Relaxed structures from a DFT study of SiMe3(NHSiMe3) adsorbed on a free monolayer of MoS2, with one top S in 16 missing

They can include metastable forms and reference structures, such as a clean host or a free molecule. Learned potentials proposed many of the starting structures, and made any amorphous part.

A slab (C6H19Mo16NS31Si2), relaxed in r2SCAN+rVV10 with the first atom held:
75
Lattice="12.6927 0 0 -6.3464 10.9922 0 0 0 27" pbc="T T F"
S 1.587 0.916 5.052
S 7.896 6.422 5.049
S -3.196 9.198 5.05
S 6.329 9.176 4.999
S 4.748 0.934 5.101
S 7.915 0.932 5.103
S 11.076 0.914 5.054
S -0.013 3.678 5.079
S 3.168 3.674 5.093
S 6.331 3.675 5.1
S 9.497 3.672 5.09
S -1.602 6.428 5.076
S 1.577 6.428 5.08
S 4.767 6.422 5.052
S -0.013 9.186 5.091
S 3.164 9.197 5.054
Mo -0.014 1.816 6.609
Mo 3.153 1.837 6.646
Mo 9.511 1.837 6.646
Mo -1.605 4.593 6.634
Mo 1.578 4.593 6.637
Mo 4.753 4.605 6.646
Mo 7.912 4.604 6.642
Mo -0.014 7.348 6.633
Mo -3.215 7.359 6.606
Mo 3.188 7.36 6.611
Mo 6.332 7.398 6.565
Mo -4.824 10.064 6.567
Mo -1.614 10.092 6.642
Mo 1.584 10.091 6.648
Mo 4.792 10.062 6.569
Mo 6.331 1.847 6.659
S 1.526 0.858 8.163
S 4.735 0.923 8.21
S 7.927 0.928 8.206
S 11.138 0.859 8.165
S -0.015 3.657 8.176
S 3.156 3.681 8.2
S 6.333 3.692 8.21
S 9.509 3.684 8.197
S -1.621 6.439 8.173
S 1.592 6.44 8.177
S 4.789 6.503 8.163
S 7.879 6.501 8.158
S -3.275 9.172 8.161
S -0.02 9.168 8.195
S 3.247 9.172 8.168
H 6.198 9.019 9.665
H 1.346 10.246 10.478
C 6.602 9.03 10.68
H 9.131 2.046 10.767
H 7.215 8.133 10.802
H -5.426 9.895 10.763
H 3.615 7.561 10.879
H 11.1 0.182 10.996
C 1.374 10.128 11.563
N 4.326 10.539 11.657
C 8.995 1.901 11.842
C 4.133 7.598 11.841
H 1.453 9.058 11.773
H 4.709 6.674 11.95
Si 5.243 9.101 11.961
H 0.415 10.475 11.959
H 8.009 2.296 12.1
Si 9.155 0.093 12.29
H 9.745 2.508 12.356
H 3.373 7.599 12.626
C 6.029 9.114 13.659
H 6.633 8.217 13.818
H 6.68 9.982 13.78
C 2.766 10.853 14.146
H 2.831 9.796 14.419
H 5.279 9.151 14.452
H 8.175 0.242 14.56
H 9.936 0.383 14.636

A slab (C6H19Mo16NS31Si2), relaxed in r2SCAN+rVV10 with the first atom held:
75
Lattice="12.6927 0 0 -6.3464 10.9922 0 0 0 27" pbc="T T F"
S 1.587 0.916 5.052
S 6.328 9.178 5
S 4.747 0.934 5.104
S 7.911 0.934 5.104
S 11.072 0.916 5.051
S -0.017 3.68 5.077
S 3.167 3.676 5.092
S 6.327 3.676 5.101
S 9.493 3.675 5.091
S -1.604 6.429 5.08
S 1.572 6.433 5.08
S 4.765 6.426 5.054
S 7.892 6.425 5.051
S -3.196 9.199 5.052
S -0.017 9.188 5.096
S 3.162 9.2 5.055
Mo -0.017 1.818 6.606
Mo 3.152 1.839 6.646
Mo 9.508 1.838 6.646
Mo -1.609 4.594 6.636
Mo 1.576 4.596 6.633
Mo 4.749 4.608 6.647
Mo 7.907 4.608 6.642
Mo -3.218 7.359 6.607
Mo -0.017 7.35 6.638
Mo 3.184 7.362 6.611
Mo 6.33 7.402 6.569
Mo -4.825 10.065 6.566
Mo -1.617 10.093 6.649
Mo 1.581 10.094 6.649
Mo 4.791 10.068 6.569
Mo 6.329 1.849 6.662
S 1.522 0.862 8.16
S 4.731 0.927 8.212
S 7.926 0.928 8.212
S 11.138 0.861 8.164
S -0.012 3.658 8.171
S 3.153 3.684 8.199
S 6.329 3.695 8.21
S 9.5 3.684 8.194
S -1.625 6.439 8.177
S 1.59 6.44 8.176
S 4.785 6.507 8.165
S 7.876 6.504 8.162
S -3.279 9.17 8.162
S -0.018 9.173 8.203
S 3.243 9.176 8.166
H 6.539 9.466 9.636
H -1.647 3.3 10.528
C 6.327 9.153 10.662
H -3.539 10.954 10.726
H 9.713 0.498 10.793
H 6.73 8.143 10.788
H 5.239 9.094 10.764
H 0.542 1.547 11.104
C -1.585 3.348 11.617
N 0.04 0.948 11.747
H -3.324 9.475 11.658
C -3.79 10.464 11.672
C 9.79 0.59 11.88
H -0.727 3.974 11.874
Si -5.641 10.349 11.91
H 10.207 3.854 11.974
H 8.855 1.02 12.248
H 3.519 10.57 12.289
Si 11.264 1.641 12.359
H 3.017 0.052 12.475
C 6.657 9.684 13.611
H 7.088 8.687 13.732
H 5.58 9.59 13.772
C 11.298 1.794 14.223
H -5.633 10.323 14.399
H 10.399 2.304 14.58
H -0.529 2.375 14.551
H 11.343 0.823 14.719

A slab (C6H19Mo16NS31Si2), relaxed in r2SCAN+rVV10 with the first atom held:
75
Lattice="12.6927 0 0 -6.3464 10.9922 0 0 0 27" pbc="T T F"
S 1.587 0.916 5.052
S 11.075 0.915 5.05
S 3.166 9.198 5.049
S 6.332 9.176 4.998
S 4.746 0.935 5.103
S 7.912 0.936 5.099
S -0.016 3.679 5.077
S 3.165 3.674 5.094
S 6.329 3.675 5.103
S 9.493 3.675 5.089
S -1.605 6.431 5.077
S 1.572 6.429 5.079
S 4.765 6.422 5.052
S 7.894 6.423 5.053
S -3.195 9.198 5.051
S -0.017 9.188 5.089
Mo -0.017 1.817 6.607
Mo 3.151 1.837 6.648
Mo 9.508 1.837 6.642
Mo -1.608 4.593 6.632
Mo 1.574 4.594 6.636
Mo 4.75 4.606 6.646
Mo 7.909 4.605 6.645
Mo -3.217 7.361 6.609
Mo -0.016 7.351 6.633
Mo 3.184 7.361 6.608
Mo 6.329 7.401 6.567
Mo -4.822 10.064 6.566
Mo -1.615 10.093 6.645
Mo 1.585 10.094 6.64
Mo 4.793 10.064 6.566
Mo 6.33 1.848 6.662
S 1.521 0.859 8.162
S 4.732 0.924 8.212
S 7.929 0.925 8.208
S 11.135 0.86 8.16
S -0.019 3.658 8.175
S 3.152 3.683 8.201
S 6.33 3.693 8.211
S 9.506 3.681 8.197
S -1.623 6.439 8.169
S 1.589 6.442 8.176
S 4.783 6.505 8.162
S 7.875 6.504 8.163
S -3.275 9.172 8.165
S -0.01 9.177 8.192
S 3.244 9.175 8.161
H 6.606 9.242 9.648
H -1.126 7.994 10.528
H 5.59 8.251 10.698
C 6.197 9.16 10.659
H -2.511 5.24 10.815
H 5.526 10.01 10.812
H 8.163 7.121 10.922
H -3.588 10.75 10.899
N -4.167 7.731 11.643
C -1.213 8.173 11.602
H -1.339 9.249 11.744
C -2.453 5.4 11.895
C -4.109 10.682 11.858
H 1.618 0.584 11.969
Si -5.148 9.126 11.953
H -0.265 7.882 12.063
H -1.483 5.02 12.226
Si -2.654 7.211 12.312
H 9.463 4.792 12.364
H -3.352 10.711 12.647
C 6.741 9.052 13.641
H 6.117 8.16 13.735
H 6.105 9.925 13.81
C -2.655 7.471 14.165
H -2.74 8.53 14.423
H 7.48 9.023 14.444
H -3.48 6.942 14.646
H -1.72 7.11 14.602
